Relaxed crystal structures

InSn3Sb (P21/m), relaxed in r2SCAN+rVV10:
{"group": "P2_1/m", "cell": {"a": 6.686, "b": 4.065, "c": 10.297, "beta": 90.92}, "sites": [["In", "2e", -0.0012, 0.25, 0.1319], ["Sn", "2e", 0.1609, 0.25, 0.6668], ["Sn", "2e", 0.4508, 0.25, 0.2822], ["Sn", "2e", 0.6462, 0.25, 0.9404], ["Sb", "2e", 0.7583, 0.25, 0.5479]]}

GaSn3Bi (P21/m), relaxed in r2SCAN+rVV10:
{"group": "P2_1/m", "cell": {"a": 7.024, "b": 4.045, "c": 9.566, "beta": 84.55}, "sites": [["Ga", "2e", 0.0189, 0.25, 0.1045], ["Sn", "2e", 0.1309, 0.25, 0.6962], ["Sn", "2e", 0.5199, 0.25, 0.2611], ["Sn", "2e", 0.6838, 0.25, 0.9431], ["Bi", "2e", 0.7513, 0.25, 0.5628]]}

InPb3Bi (P21/m), relaxed in r2SCAN+rVV10:
{"group": "P2_1/m", "cell": {"a": 7.612, "b": 5.216, "c": 7.587, "beta": 89.7}, "sites": [["In", "2e", 0.0416, 0.25, 0.1621], ["Pb", "2e", 0.2344, 0.25, 0.7718], ["Pb", "2e", 0.434, 0.25, 0.3635], ["Pb", "2e", 0.6495, 0.25, 0.9765], ["Bi", "2e", 0.8391, 0.25, 0.5835]]}

InGe3Bi (P21/m), relaxed in r2SCAN+rVV10:
{"group": "P2_1/m", "cell": {"a": 6.811, "b": 3.906, "c": 9.043, "beta": 101.05}, "sites": [["In", "2e", 0.0449, 0.25, 0.1474], ["Ge", "2e", 0.1574, 0.25, 0.6722], ["Ge", "2e", 0.609, 0.25, 0.1638], ["Ge", "2e", 0.6592, 0.25, 0.8838], ["Bi", "2e", 0.7227, 0.25, 0.5418]]}

Ge (I41/amd), relaxed in r2SCAN+rVV10:
{"group": "I4_1/amd", "origin": 1, "cell": {"a": 5.101, "c": 2.836}, "sites": [["Ge", "4a", 0, 0, 0]]}

InSi3Bi (P21/m), relaxed in r2SCAN+rVV10:
{"group": "P2_1/m", "cell": {"a": 6.631, "b": 3.687, "c": 9.163, "beta": 103.62}, "sites": [["In", "2e", 0.067, 0.25, 0.1525], ["Si", "2e", 0.1742, 0.25, 0.6886], ["Si", "2e", 0.625, 0.25, 0.1555], ["Si", "2e", 0.6358, 0.25, 0.8935], ["Bi", "2e", 0.7386, 0.25, 0.5387]]}
